Relaxed structures: amorphous SiO2/HfO2 with an oxide layer of 75% Ba and 25% Tl

Each slab has the added oxide between SiO2 below and HfO2 above. Learned potentials melted, quenched and relaxed it. DFT then relaxed only its middle, for up to 12 steps.

A slab (Ba6Hf24O103Si24Tl2), relaxed in r2SCAN:
159
Lattice="10.5 0 0 0 10.5 0 0 0 30" pbc="T T F"
O 6.88 1.986 5.506
O 9.453 3.037 5.495
O 0.9 5.006 5.599
O 8.8 5.603 5.72
O 7.811 8.13 5.741
O 8.746 0.333 5.879
O 3.539 5.602 5.897
O 6.226 5.941 5.999
Si 8.409 1.913 6.082
Si 9.922 4.499 6.115
O 1.839 7.519 6.109
O 4.389 0.881 6.158
O 4.967 3.49 6.204
Si 7.684 6.596 6.342
Si 5.539 1.998 6.428
Si 2.026 5.938 6.363
O 10.185 8.838 6.428
O 2.057 10.131 6.41
Si 4.941 5.082 6.515
Si 8.664 9.329 6.489
Si 1.22 8.806 6.852
Si 3.386 0.126 7.199
O 8.416 2.32 7.653
O 10.035 4.465 7.744
O 3.985 9.291 7.885
O 5.978 1.661 7.974
O 1.813 5.718 7.963
O 7.998 6.759 7.957
O 8.048 9.364 8.009
O 4.933 5.23 8.119
O 3.024 1.074 8.443
O 1.68 3.224 8.541
O 1.264 8.725 8.474
Si 0.859 4.606 8.658
O 5.887 7.891 8.668
Si 7.259 2.281 8.768
Si 7.469 8.053 8.809
Si 4.512 8.521 9.186
O 6.73 3.738 9.312
Si 2.747 2.355 9.377
Si 5.222 4.317 9.409
O 4.144 3.145 9.552
O 3.571 7.275 9.657
O 7.843 1.526 10.013
Si 0.883 8.653 10.014
O 0.434 4.707 10.199
O 10.052 9.522 10.278
O 7.861 8.153 10.386
O 0.534 7.17 10.476
O 4.809 9.389 10.537
O 5.034 5.283 10.714
O 2.251 2.035 10.879
Si 3.838 6.366 10.976
O 2.021 9.244 10.996
O 10.209 1.859 11.244
Si 0.833 5.815 11.311
Si 8.842 9.133 11.269
Si 8.623 1.609 11.424
O 2.476 5.707 11.526
O 8.351 0.043 11.848
Si 1.122 1.964 12.059
O 4.449 7.294 12.15
Si 4.853 8.91 12.117
O 7.995 2.546 12.541
O 9.228 8.283 12.596
Si 2.07 9.621 12.574
O 0.068 5.707 12.677
O 1.382 0.539 12.848
O 6.267 8.969 12.797
O 3.642 9.634 12.949
Ba 7.11 6.557 13.129
O 1.108 3.028 13.245
O 1.222 8.541 13.482
Tl 9.492 3.896 13.876
Si 10.1 8.554 13.999
Ba 7.257 0.45 14.198
O 9.721 9.939 14.667
Ba 1.606 6.178 14.868
O 9.849 7.344 15.008
O 5.735 6.056 15.107
O 5.107 1.13 15.175
Ba 0.498 1.283 15.864
Ba 5.021 3.555 15.911
O 5.932 8.912 16.029
O 8.406 1.208 16.392
O 3.325 8.67 16.422
Hf 5.018 7.173 16.534
O 3.485 5.643 16.638
Hf 4.626 10.425 16.556
O 3.004 1.28 16.835
Ba 8.339 8.871 17.197
Tl 8.386 5.118 17.408
O 6.104 0.441 17.934
O 6.455 6.802 17.903
O 0.987 10.106 18.037
O 6.658 3.413 18.051
O 1.381 6.844 18.145
Hf 7.874 1.747 18.163
O 4.038 3.461 18.289
O 1.592 3.58 18.285
Hf 2.449 8.652 18.266
O 9.498 2.839 18.463
Hf 2.92 5.255 18.558
Hf 2.817 1.845 18.708
O 3.99 7.314 18.69
O 3.752 10.161 18.799
O 8.819 0.268 19.129
O 9.561 8.37 19.485
O 9.595 5.272 19.605
Hf 5.478 0.106 19.841
Hf 5.536 3.508 19.771
Hf 0.214 3.598 19.76
Hf 5.689 6.808 19.787
Hf 0.218 6.853 19.849
Hf 0.019 10.176 19.796
O 4.339 5.216 19.983
O 1.245 1.615 20.137
O 4.252 1.785 20.122
O 6.788 1.728 20.237
O 6.341 8.739 20.207
O 1.611 5.211 20.295
O 6.798 5.166 20.311
O 1.577 8.644 20.258
O 0.326 3.43 21.927
O 5.576 3.435 21.935
O 0.324 6.933 21.927
O 5.576 6.935 21.934
O 0.327 10.435 21.931
O 5.578 10.437 21.934
O 2.857 3.436 22.122
O 8.105 3.437 22.128
O 2.856 6.934 22.127
O 8.106 6.938 22.134
O 2.857 10.434 22.125
O 8.107 10.439 22.129
Hf 1.742 1.684 22.408
Hf 6.991 1.687 22.418
Hf 1.744 5.183 22.409
Hf 6.994 5.187 22.419
Hf 1.744 8.684 22.41
Hf 6.994 8.688 22.417
Hf 4.327 3.434 23.517
Hf 9.581 3.434 23.515
Hf 4.33 6.933 23.518
Hf 9.583 6.935 23.518
Hf 4.329 10.434 23.517
Hf 9.581 10.437 23.517
O 0.379 1.685 23.887
O 3.184 1.687 23.933
O 5.627 1.684 23.894
O 8.436 1.688 23.942
O 0.379 5.183 23.884
O 3.184 5.184 23.939
O 5.628 5.186 23.893
O 8.438 5.185 23.945
O 0.379 8.68 23.886
O 3.185 8.685 23.94
O 5.628 8.684 23.89
O 8.438 8.691 23.944

A slab (Ba6Hf24O103Si24Tl2), relaxed in r2SCAN:
159
Lattice="10.5 0 0 0 10.5 0 0 0 30" pbc="T T F"
O 8.882 0.385 5.196
O 0.942 1.291 5.289
O 3.593 0.827 5.423
O 0.524 9.231 5.418
O 6.196 0.616 5.508
O 0.556 6.672 5.65
Si 10.387 0.167 5.776
O 2.601 3.229 5.931
Si 7.65 1.052 6.042
Si 2.325 1.642 6.032
O 7.774 2.646 5.989
O 9.667 4.363 6.147
O 2.803 8.039 6.155
O 5.389 7.23 6.338
Si 1.197 8.036 6.271
Si 4.857 0.524 6.407
O 7.023 5.058 6.412
O 4.294 5.002 6.743
Si 0.125 5.529 6.717
Si 8.195 3.984 6.768
Si 5.708 5.776 7
Si 4.173 8.086 7.015
Si 2.924 4.26 7.146
O 4.696 9.592 7.108
O 10.269 0.291 7.386
O 1.544 5.079 7.377
O 7.701 0.554 7.594
O 2.305 1.253 7.635
O 4.858 1.587 7.664
O 9.619 6.216 7.81
O 0.794 8.129 7.868
O 8.791 8.791 8.29
Si 8.999 10.402 8.296
O 8.339 3.732 8.365
Si 3.509 1.893 8.542
O 3.883 7.493 8.509
Si 9.894 7.629 8.547
O 3.242 3.494 8.551
O 5.988 5.991 8.587
Si 4.755 6.496 9.542
O 9.15 0.414 9.806
O 6.196 3.464 9.902
Si 7.754 3.898 9.858
O 4.025 2.061 10.131
O 9.948 7.218 10.131
O 4.175 5.087 10.18
O 7.99 5.437 10.25
Si 4.745 3.562 10.588
O 8.531 2.808 10.737
O 5.131 7.411 10.811
Si 9.444 1.492 11.033
Tl 1.46 4.793 11.108
Si 8.844 6.473 11.168
O 0.452 1.945 11.313
Ba 6.995 9.684 11.74
O 8.102 7.615 11.94
O 2.716 7.092 12.006
O 4.777 3.571 12.217
O 9.509 5.428 12.281
Si 4.258 7.29 12.253
O 9.007 0.765 12.408
Tl 3.126 0.772 12.461
O 7.045 4.616 12.787
O 4.628 8.77 12.886
O 4.935 6.103 13.13
O 1.704 3.382 13.176
Si 5.504 4.604 13.343
Hf 0.204 1.931 13.447
Si 8.553 4.599 13.369
Ba 1.062 8.362 13.523
O 8.995 3.113 13.712
O 1.134 0.348 13.99
O 6.622 9.677 14.344
Si 5.012 9.406 14.41
O 4.285 0.328 14.575
O 0.718 5.382 14.559
Si 1.575 3.982 14.705
O 8.565 5.439 14.782
O 5.51 4.12 14.863
Ba 6.898 1.693 15.313
O 0.71 2.771 15.348
O 9.946 7.587 15.29
O 2.944 4.313 15.423
Si 9.982 5.979 15.417
O 4.677 8.193 15.401
Ba 7.278 7.686 15.959
O 1.938 8.375 15.96
Ba 2.533 0.928 16.52
Hf 4.339 4.259 16.823
O 5.243 2.472 16.989
O 10.098 5.794 16.991
Hf 3.517 8.036 17.134
O 4.69 6.28 17.264
Hf 0.435 7.828 17.338
O 4.476 9.797 17.494
O 9.157 8.726 17.651
O 7.723 1.485 17.989
O 2.902 3.307 17.99
O 2.131 6.717 18.002
O 1.699 9.368 18.277
O 6.092 4.509 18.436
O 6.658 8.034 18.455
Hf 6.165 2.501 18.82
Ba 9.22 4.664 19.196
Hf 5.562 6.309 19.206
Hf 5.504 9.606 19.155
O 0.151 2.166 19.302
O 10.405 7.153 19.362
O 4.237 7.997 19.477
O 5.12 1.055 19.58
Hf 8.956 1.137 19.641
Hf 8.665 8.247 19.553
Hf 2.004 3.02 19.722
O 3.708 5.105 19.875
Hf 1.929 6.354 19.948
O 10.013 9.929 19.948
O 7.46 9.984 20.046
O 2.609 1.107 20.094
O 7.523 6.47 20.099
O 7.717 2.738 20.182
O 0.992 4.655 20.244
Hf 1.48 9.915 20.151
O 1.994 8.158 20.852
O 5.299 2.993 21.149
O 5.289 6.459 21.297
O 5.19 9.798 21.273
O 8.751 1.11 21.749
Hf 4.219 1.2 21.701
O 8.69 8.218 21.733
O 2.86 3.006 21.792
O 8.65 4.666 21.827
Hf 4.046 8.156 21.835
Hf 4.314 4.669 21.909
O 2.898 6.291 21.943
O 2.867 10.03 21.944
Hf 7.199 2.93 22.156
Hf 7.198 6.433 22.156
Hf 7.199 9.931 22.159
O 6.309 1.181 22.781
O 0.284 2.921 22.813
O 6.31 4.681 22.774
O 0.283 6.426 22.815
O 6.308 8.181 22.783
O 0.283 9.925 22.824
Hf 9.721 1.179 23.529
Hf 9.723 4.679 23.516
Hf 9.721 8.179 23.525
O 3.361 1.177 23.702
Hf 2.035 2.926 23.749
O 3.363 4.681 23.701
O 3.365 8.179 23.712
Hf 2.036 6.427 23.751
Hf 2.036 9.925 23.755
O 8.507 2.929 23.875
O 8.505 6.423 23.871
O 8.504 9.925 23.882
O 0.996 1.179 24.598
O 0.996 4.674 24.589
O 0.994 8.173 24.596

A slab (Ba6Hf24O103Si24Tl2), relaxed in r2SCAN:
159
Lattice="10.5 0 0 0 10.5 0 0 0 30" pbc="T T F"
O 8.595 2.858 5.491
O 0.786 3.398 5.668
O 10.207 0.818 5.756
O 5.875 2.416 5.813
O 2.65 5.409 5.83
O 3.262 2.797 5.966
O 3.583 8.041 6.04
O 1.741 9.798 6.032
Si 10.053 2.413 6.094
O 4.184 0.282 6.252
Si 7.246 3.088 6.393
Si 2.167 3.931 6.371
O 9.866 8.601 6.45
Si 4.482 1.883 6.497
O 5.073 6.066 6.604
Si 3.532 6.531 6.644
O 7.477 7.368 6.641
Si 3.209 9.513 6.627
Si 0.245 10.005 6.566
O 7.181 4.684 6.675
Si 6.567 6.095 7.178
Si 8.673 8.107 7.474
O 10.048 2.59 7.704
O 7.49 2.323 7.802
O 2.063 4.099 8.005
O 4.572 2.184 8.086
O 2.935 6.519 8.164
O 3.147 9.309 8.23
O 0.291 10.341 8.156
O 8.343 9.506 8.269
Si 8.811 2.454 8.724
O 8.938 7.068 8.743
O 6.499 6.269 8.799
Si 2.335 5.307 9.076
Si 9.527 10.202 9.166
O 5.124 10.419 9.35
Si 5.134 1.52 9.424
O 8.951 3.845 9.503
O 9.046 1.163 9.66
O 0.788 5.467 9.656
Si 3.809 9.444 9.702
Si 7.691 6.784 9.896
O 6.552 2.146 10.031
O 4.509 8.007 10.141
Si 9.968 4.794 10.39
O 3.153 4.937 10.472
O 7.524 8.421 10.46
O 10.049 9.607 10.621
O 8.839 5.944 10.775
O 2.812 10.014 10.765
O 4.454 1.844 10.962
O 6.48 6.283 11.149
Si 5.245 7.289 11.368
Si 6.028 1.774 11.534
Ba 1.784 1.581 11.73
O 10.259 3.987 11.739
O 6.615 0.302 11.826
Si 7.107 9.273 11.762
Si 3.088 5.324 12.072
Si 9.951 9.139 12.16
O 4.173 6.508 12.309
O 10.305 7.594 12.349
O 5.86 8.446 12.393
O 1.679 5.882 12.565
O 6.354 2.723 12.765
O 8.422 9.309 12.755
Ba 8.045 4.971 12.94
O 3.47 4.147 13.129
O 0.414 9.999 13.188
Si 0.657 6.751 13.439
O 1.643 2.57 14.139
O 2.958 10.118 14.144
O 1.56 7.872 14.262
Si 1.501 9.542 14.382
O 10.223 5.994 14.484
Tl 4.413 8.04 14.489
Si 2.85 3.506 14.558
Hf 6.085 2.471 14.749
O 4.168 2.777 15.233
O 7.466 3.704 15.226
O 6.15 0.691 15.407
Ba 10.135 3.524 15.604
O 2.395 4.492 15.808
Ba 7.839 9.479 15.781
O 9.337 1.03 15.882
O 1.03 9.762 15.931
Ba 3.786 0.223 16.574
Ba 1.223 7.123 16.876
O 3.654 7.696 16.863
O 1.542 1.994 17.122
Hf 10.482 0.617 17.29
Hf 2.54 3.594 17.724
O 6.022 9.022 17.785
Tl 6.471 3.396 17.926
O 9.403 9.463 17.987
O 0.835 4.806 18.119
Hf 4.975 7.204 18.154
O 3.981 5.272 18.326
O 6.833 6.133 18.284
O 3.935 2.159 18.386
O 9.678 1.994 18.517
O 0.956 8.425 19.378
O 4.186 8.46 19.537
O 7.376 0.738 19.588
Hf 6.258 9.667 19.648
O 2.361 3.645 19.914
Hf 9.536 8.854 19.852
O 7.791 3.944 19.973
Hf 0.631 5.085 20.053
Hf 7.48 5.94 20.097
O 7.553 8.207 20.077
O 2.328 0.194 20.233
Hf 8.805 2.052 20.211
Hf 3.586 1.747 20.302
Hf 3.832 5.118 20.333
O 9.634 6.553 20.251
O 2.194 6.379 20.483
Hf 2.514 8.773 20.498
O 5.432 6.4 20.563
O 9.901 0.053 20.791
O 4.944 0.23 20.796
O 4.814 3.423 20.85
O 10.28 3.478 20.866
O 3.613 1.735 22.449
O 8.864 1.741 22.443
O 3.61 5.239 22.447
O 8.858 5.24 22.444
O 3.612 8.739 22.45
O 8.861 8.732 22.447
O 0.889 1.734 22.645
O 6.141 1.735 22.636
O 0.887 5.235 22.649
O 6.137 5.235 22.637
O 0.889 8.729 22.648
O 6.138 8.736 22.638
Hf 5.023 3.484 22.928
Hf 10.274 3.484 22.931
Hf 5.022 6.985 22.927
Hf 10.273 6.982 22.937
Hf 5.022 10.485 22.931
Hf 10.276 10.482 22.93
Hf 2.36 1.732 24.035
Hf 7.61 1.735 24.026
Hf 2.361 5.233 24.035
Hf 7.607 5.234 24.028
Hf 2.36 8.731 24.037
Hf 7.608 8.734 24.029
O 3.653 3.484 24.401
O 8.901 3.487 24.399
O 3.656 6.985 24.403
O 8.902 6.984 24.408
O 3.654 10.487 24.406
O 8.902 10.488 24.397
O 1.212 3.483 24.461
O 6.46 3.485 24.454
O 1.213 6.982 24.467
O 6.461 6.985 24.452
O 1.212 10.481 24.46
O 6.461 10.485 24.455

A slab (Ba6Hf24O103Si24Tl2), relaxed in r2SCAN:
159
Lattice="10.5 0 0 0 10.5 0 0 0 30" pbc="T T F"
O 2.804 2.815 5.484
O 8.186 3.61 5.465
O 5.684 2.677 5.631
O 4.209 0.537 5.695
O 9.304 6.249 5.722
O 7.726 0.898 5.849
O 0.268 4.088 5.805
O 0.856 7.983 5.906
Si 4.201 2.12 6.057
Si 7.235 2.443 6.14
Si 9.264 4.665 6.138
O 8.827 8.846 6.148
O 6.186 9.282 6.127
O 3.549 8.567 6.215
Si 1.425 3.113 6.375
Si 9.853 7.605 6.458
Si 4.667 9.713 6.516
Si 7.643 9.903 6.541
O 0.707 1.694 6.769
Si 2.077 8.446 6.89
O 1.689 9.894 7.495
O 4.124 2.274 7.663
O 8.797 4.752 7.693
O 7.365 2.613 7.762
O 1.978 3.761 7.761
Si 0.971 0.713 8.052
O 2.145 7.383 8.123
O 10.065 7.369 8.084
O 4.688 10.034 8.104
O 7.71 10.076 8.151
Si 2.926 2.761 8.63
Si 7.881 3.848 8.68
O 10.11 0.345 8.815
O 1.993 1.491 9.059
Si 0.854 7.152 9.087
O 6.63 4.675 9.327
Si 4.721 9.899 9.698
Si 7.517 10.168 9.7
O 3.476 3.771 9.772
O 0.736 5.651 9.788
O 8.714 3.37 9.95
O 6.207 9.275 10.105
O 7.179 1.171 10.16
O 0.592 8.195 10.24
O 3.549 9.037 10.291
Si 10.152 0.174 10.509
O 4.624 0.855 10.467
O 3.097 6.631 10.568
O 8.775 9.739 10.614
Si 3.417 5.043 10.809
Si 6.316 4.598 10.95
Si 5.948 1.523 11.136
O 10.077 1.651 11.142
O 5.854 3.073 11.27
Si 9.242 2.997 11.419
Si 0.75 5.308 11.411
O 4.904 5.272 11.353
Si 3.542 7.926 11.506
O 0.819 10.106 11.451
O 2.206 4.624 11.806
O 7.447 5.224 11.842
O 10.22 4.165 11.901
Si 0.733 8.337 11.888
O 0.462 6.655 12.199
Ba 7.38 7.666 12.213
O 4.851 7.934 12.387
O 2.287 8.367 12.46
O 6.165 0.927 12.637
O 8.24 2.611 12.65
O 10.006 8.686 12.916
Ba 2.554 0.898 13.114
O 8.517 0.203 13.544
Si 7.48 1.428 13.516
Si 9.285 9.399 14.168
Tl 5.601 3.96 14.502
O 8.228 8.342 14.702
O 1.754 2.402 14.794
O 7.103 1.956 14.97
Tl 4.361 7.962 15.105
O 10.41 10.044 15.14
O 3.063 9.932 15.298
Ba 9.923 2.441 15.635
Hf 1.455 9.914 16.363
Ba 2.653 3.942 16.503
Ba 7.896 6.589 16.485
O 5.564 4.723 16.704
O 0.164 4.507 16.94
O 6.358 8.586 17.198
O 1.029 1.041 17.375
O 1.126 8.289 17.37
Ba 5.866 0.869 17.505
O 6.888 3.03 18.499
O 4.103 2.961 18.561
O 9.433 2.712 18.749
Hf 5.576 4.49 18.691
O 6.753 6.225 18.74
O 4.177 6.398 18.697
O 9.374 6.401 18.739
O 4.272 9.613 18.672
Hf 5.558 7.964 18.829
Hf 0.004 4.555 18.88
O 9.884 9.814 19.003
Hf 0.301 1.265 19.222
Hf 0.33 7.874 19.157
O 1.371 5.981 19.416
O 1.399 3.166 19.46
O 7.209 0.812 19.883
O 1.986 0.81 20.149
Hf 7.952 2.749 20.204
O 1.941 8.313 20.238
O 7.103 8.266 20.165
Hf 3.184 2.655 20.29
Hf 3.078 6.444 20.342
Hf 8.043 6.242 20.352
Hf 3.338 9.839 20.377
Hf 8.379 9.824 20.41
O 6.865 4.507 20.545
O 3.977 4.564 20.736
O 9.419 4.588 20.719
O 4.411 8.019 20.843
O 4.385 1.082 20.866
O 9.56 1.12 20.889
O 9.567 7.961 20.863
O 3.099 2.8 22.483
O 8.35 2.808 22.486
O 3.105 6.306 22.482
O 8.353 6.305 22.487
O 3.103 9.811 22.486
O 8.354 9.805 22.486
O 0.378 2.806 22.682
O 5.628 2.803 22.68
O 0.381 6.304 22.676
O 5.631 6.306 22.683
O 0.38 9.805 22.684
O 5.633 9.806 22.677
Hf 4.514 1.054 22.97
Hf 9.766 1.055 22.97
Hf 4.517 4.554 22.966
Hf 9.764 4.555 22.97
Hf 4.518 8.056 22.968
Hf 9.767 8.054 22.97
Hf 1.852 2.804 24.069
Hf 7.099 2.804 24.07
Hf 1.853 6.303 24.065
Hf 7.103 6.304 24.073
Hf 1.852 9.805 24.071
Hf 7.101 9.805 24.07
O 3.145 1.056 24.445
O 8.393 1.057 24.441
O 3.147 4.554 24.436
O 8.396 4.556 24.445
O 3.146 8.056 24.437
O 8.397 8.055 24.443
O 0.704 1.055 24.497
O 5.952 1.054 24.496
O 0.705 4.557 24.495
O 5.954 4.554 24.494
O 0.706 8.052 24.496
O 5.955 8.058 24.498

A slab (Ba6Hf24O103Si24Tl2), relaxed in r2SCAN:
159
Lattice="10.5 0 0 0 10.5 0 0 0 29" pbc="T T F"
O 7.322 1.73 5.013
O 6.641 9.567 5.093
O 9.236 10.458 5.122
O 0.609 8.67 5.238
O 7.77 4.581 5.331
O 7.495 7.1 5.279
O 1.306 0.767 5.482
O 10.034 6.24 5.545
Si 7.697 0.242 5.566
O 2.22 6.694 5.739
O 4.83 7.526 5.681
Si 6.352 8.117 5.825
Si 0.179 10.134 5.777
Si 7.357 3.101 5.92
Si 8.454 5.959 5.921
O 3.028 2.708 5.952
O 4.219 4.967 6.041
Si 0.727 7.261 6.039
Si 3.73 6.478 6.305
O 5.844 3.1 6.537
Si 1.938 1.7 6.654
Si 4.263 3.494 6.708
O 8.655 2.882 6.848
O 7.672 0.173 7.2
O 6.643 8.289 7.408
O 0.143 10.117 7.407
O 0.671 2.4 7.455
O 8.443 6.073 7.554
O 0.541 7.594 7.639
O 2.887 0.908 7.74
O 3.634 6.554 7.903
Si 9.725 2.888 8.036
Si 7.491 9.409 8.209
O 3.903 3.24 8.3
Si 0.024 8.908 8.487
O 10.012 4.357 8.67
O 8.919 8.819 8.742
Si 3.566 1.771 8.931
Si 9.036 5.595 8.951
O 4.99 1.099 9.198
O 9.061 2.03 9.27
Si 3.818 6.852 9.465
O 6.814 9.8 9.619
O 4.265 8.427 9.657
O 7.718 5.284 9.842
O 0.939 9.236 9.758
O 9.929 6.614 9.871
O 2.33 6.668 10.148
Si 6.055 0.589 10.255
O 2.657 1.675 10.27
O 2.169 4.091 10.508
O 4.777 6.016 10.454
O 7.07 1.667 10.779
Si 8.858 2.137 10.936
O 0.104 2.603 11.094
Si 1.692 2.666 11.176
Si 2.203 5.488 11.244
Si 4.352 8.86 11.204
Si 7.72 5.026 11.434
Si 1.2 9.313 11.355
Si 10.103 6.687 11.472
O 5.134 10.295 11.454
O 8.441 3.619 11.687
O 2.801 8.893 11.748
O 0.051 8.192 11.93
O 0.771 5.711 12.04
O 1.038 0.141 12.131
O 6.294 5.102 12.133
O 8.668 6.251 12.118
O 8.959 1.108 12.197
O 5.166 7.818 12.174
Si 4.97 6.113 12.262
O 3.336 5.619 12.423
O 2.181 2.725 12.732
Ba 8.001 9.583 12.763
Ba 3.052 0.505 13.541
Ba 10.104 2.871 13.796
O 5.13 6.04 14.009
Tl 1.761 7.333 14.355
Ba 3.579 3.907 14.6
O 0.652 0.836 14.869
O 5.319 1.846 14.942
Tl 4.967 8.174 14.965
O 7.183 9.905 15.309
O 1.598 5.249 15.412
O 9.201 5.095 15.59
Ba 6.842 4.681 15.874
Hf 6.445 0.97 16.197
O 8.028 2.252 16.272
O 2.567 9.469 16.323
Hf 1.442 0.599 16.535
O 2.749 2.085 16.489
Hf 0.225 5.246 16.748
Ba 8.528 8.733 17.294
O 10.331 7.066 17.559
O 4.973 0.163 17.741
O 5.292 3.265 17.681
O 10.488 3.371 17.67
O 4.679 7.527 17.699
O 10.318 0.281 17.773
Hf 8.943 2.01 18.061
Hf 3.497 9.081 18.086
O 7.518 0.543 18.232
Hf 3.773 2.042 18.239
O 6.819 5.63 18.493
O 2.447 0.427 18.648
O 1.559 5.431 18.601
O 7.893 3.142 19.205
O 1.922 8.529 19.19
Hf 5.752 7.052 19.348
O 7.044 8.626 19.318
O 2.595 3.038 19.374
Hf 6.101 3.884 19.429
Hf 0.582 7 19.421
Hf 0.817 3.761 19.539
Hf 6.125 10.41 19.54
Hf 0.732 10.387 19.593
O 5.1 1.83 19.935
O 10.273 1.796 19.919
O 4.599 9.016 19.945
O 9.999 8.845 19.966
O 4.795 5.378 20.068
O 10.031 5.353 20.084
O 6.003 0.115 21.645
O 6.001 3.618 21.645
O 6.002 7.114 21.643
O 0.754 0.115 21.655
O 0.752 3.613 21.652
O 0.754 7.119 21.651
O 3.475 0.118 21.838
O 8.728 0.116 21.845
O 3.471 3.616 21.837
O 8.726 3.617 21.845
O 3.476 7.116 21.845
O 8.724 7.119 21.84
Hf 4.591 1.868 22.124
Hf 9.843 1.867 22.137
Hf 4.589 5.365 22.127
Hf 9.839 5.369 22.13
Hf 4.592 8.868 22.125
Hf 9.844 8.866 22.136
Hf 2.01 0.115 23.236
Hf 7.255 0.114 23.231
Hf 2.005 3.614 23.235
Hf 7.252 3.616 23.231
Hf 2.005 7.116 23.235
Hf 7.252 7.115 23.23
O 0.711 1.867 23.613
O 5.959 1.869 23.598
O 0.707 5.37 23.603
O 5.955 5.367 23.602
O 0.713 8.865 23.61
O 5.96 8.867 23.599
O 3.155 1.866 23.654
O 8.4 1.866 23.658
O 3.15 5.362 23.655
O 8.398 5.368 23.654
O 3.156 8.869 23.654
O 8.401 8.864 23.658

A slab (Ba6Hf24O103Si24Tl2), relaxed in r2SCAN:
159
Lattice="10.5 0 0 0 10.5 0 0 0 30" pbc="T T F"
O 9.89 1.242 5.412
O 2.17 0.05 5.453
O 4.675 0.869 5.478
O 7.197 1.579 5.655
O 4.207 8.718 5.815
O 5.341 3.475 5.933
Si 0.76 0.581 6.106
Si 3.661 10.243 6.083
Si 5.706 1.906 6.198
O 4.379 6.017 6.192
O 2.787 3.875 6.295
Si 8.631 1.666 6.405
Si 4.265 4.461 6.647
Si 4.683 7.5 6.805
O 0.191 9.733 6.812
O 1.183 1.843 7.031
O 8.65 3.185 6.995
O 0.354 4.46 6.963
O 6.298 7.531 7.067
Si 1.56 3.396 7.242
O 8.454 5.859 7.37
O 8.646 0.603 7.648
Si 9.352 4.511 7.598
O 3.704 10.429 7.708
O 5.608 1.663 7.815
Si 7.62 7.162 7.954
O 8.622 8.437 7.951
Si 9.533 9.768 7.955
O 3.813 7.754 8.161
O 4.452 4.374 8.271
Si 4.726 0.668 8.738
O 2.054 3.38 8.787
O 9.582 4.357 9.194
Si 3.179 4.403 9.373
O 2.562 5.927 9.402
O 10.168 9.887 9.406
O 7.349 6.893 9.523
Si 3.685 7.085 9.605
O 5.524 10.038 9.58
O 3.947 1.557 9.876
O 4.99 6.302 10.134
O 1.915 0.017 10.504
O 3.583 8.386 10.552
Si 0.546 9.688 10.711
Si 9.903 4.22 10.786
Si 6.4 6.792 10.839
O 3.528 4.112 10.942
Si 4.904 9.269 10.898
O 0.913 8.142 10.993
Si 3.127 0.861 11.112
O 0.576 3.093 11.072
O 0.071 5.652 11.255
O 6.04 8.298 11.458
O 8.696 3.836 11.736
Ba 6.321 3.244 11.903
Si 0.957 6.809 11.916
O 4.261 10.427 11.852
O 6.781 5.807 11.995
O 10.265 10.379 11.95
O 2.517 6.344 12.161
O 2.552 1.796 12.272
O 8.606 8.406 12.309
Si 3.17 4.846 12.421
Si 1.199 2.733 12.527
Si 8.87 9.998 12.755
O 7.711 0.541 12.86
O 1.88 4.106 13.123
O 4.434 4.626 13.348
O 0.305 7.22 13.365
O 0.301 2.159 13.68
Si 9.29 7.819 13.706
Tl 5.945 6.829 14.191
Ba 1.619 10.381 14.248
Ba 9.389 4.338 14.329
O 9.446 9.41 14.272
O 8.485 6.785 14.563
O 4.455 0.591 15.183
Ba 6.857 0.257 15.482
O 7.78 3.065 15.703
Ba 3.785 3.184 15.812
O 2.532 8.884 16.007
O 2.257 1.315 16.328
Tl 3.138 6.775 16.506
Hf 3.577 10.323 16.814
O 5.352 9.097 16.988
O 5.808 2.133 17.138
Si 6.967 3.318 17.061
O 6.338 4.822 17.218
Ba 0.64 1.865 18.118
O 7.662 2.906 18.495
O 2.226 4.099 18.551
O 2.094 10.069 18.589
O 9.928 4.031 18.724
O 4.489 0.278 18.784
O 4.519 7.037 18.752
O 1.9 7.131 18.776
O 9.814 10.276 18.787
O 9.924 7.055 18.902
Hf 5.668 8.88 18.899
Hf 5.834 5.504 19.121
O 4.937 3.624 19.169
Hf 0.792 5.389 19.242
O 7.024 10.352 19.25
Hf 5.933 1.758 19.299
O 7.02 7.435 19.305
Hf 0.635 8.79 19.253
O 2.176 1.891 20.256
Hf 8.701 3.515 20.274
Hf 3.243 3.606 20.316
O 7.435 5.152 20.273
Hf 3.112 0.142 20.36
Hf 8.682 0.249 20.381
Hf 8.617 6.915 20.387
Hf 3.222 7.121 20.414
O 7.38 1.915 20.697
O 4.569 8.858 20.718
O 9.893 1.847 20.772
O 2.095 5.365 20.771
O 4.633 5.507 20.838
O 1.925 8.838 20.797
O 9.589 8.809 20.844
O 4.612 1.748 20.881
O 9.907 5.325 20.886
O 3.433 0.099 22.505
O 8.684 0.097 22.498
O 3.442 3.592 22.504
O 8.693 3.586 22.5
O 3.435 7.101 22.508
O 8.687 7.096 22.501
O 0.712 0.097 22.699
O 5.961 0.095 22.7
O 0.721 3.594 22.692
O 5.97 3.594 22.692
O 0.713 7.096 22.699
O 5.962 7.097 22.702
Hf 4.849 1.846 22.987
Hf 10.099 1.846 22.984
Hf 4.853 5.343 22.988
Hf 10.104 5.341 22.983
Hf 4.847 8.847 22.993
Hf 10.098 8.847 22.985
Hf 2.182 0.097 24.089
Hf 7.434 0.094 24.085
Hf 2.186 3.594 24.086
Hf 7.438 3.591 24.083
Hf 2.184 7.096 24.09
Hf 7.437 7.094 24.085
O 1.035 1.849 24.514
O 3.477 1.846 24.461
O 6.287 1.847 24.513
O 8.727 1.841 24.458
O 1.041 5.343 24.512
O 3.481 5.345 24.457
O 6.293 5.342 24.513
O 8.732 5.34 24.451
O 1.035 8.846 24.512
O 6.288 8.845 24.515
O 8.728 8.846 24.456
O 3.476 8.851 24.465
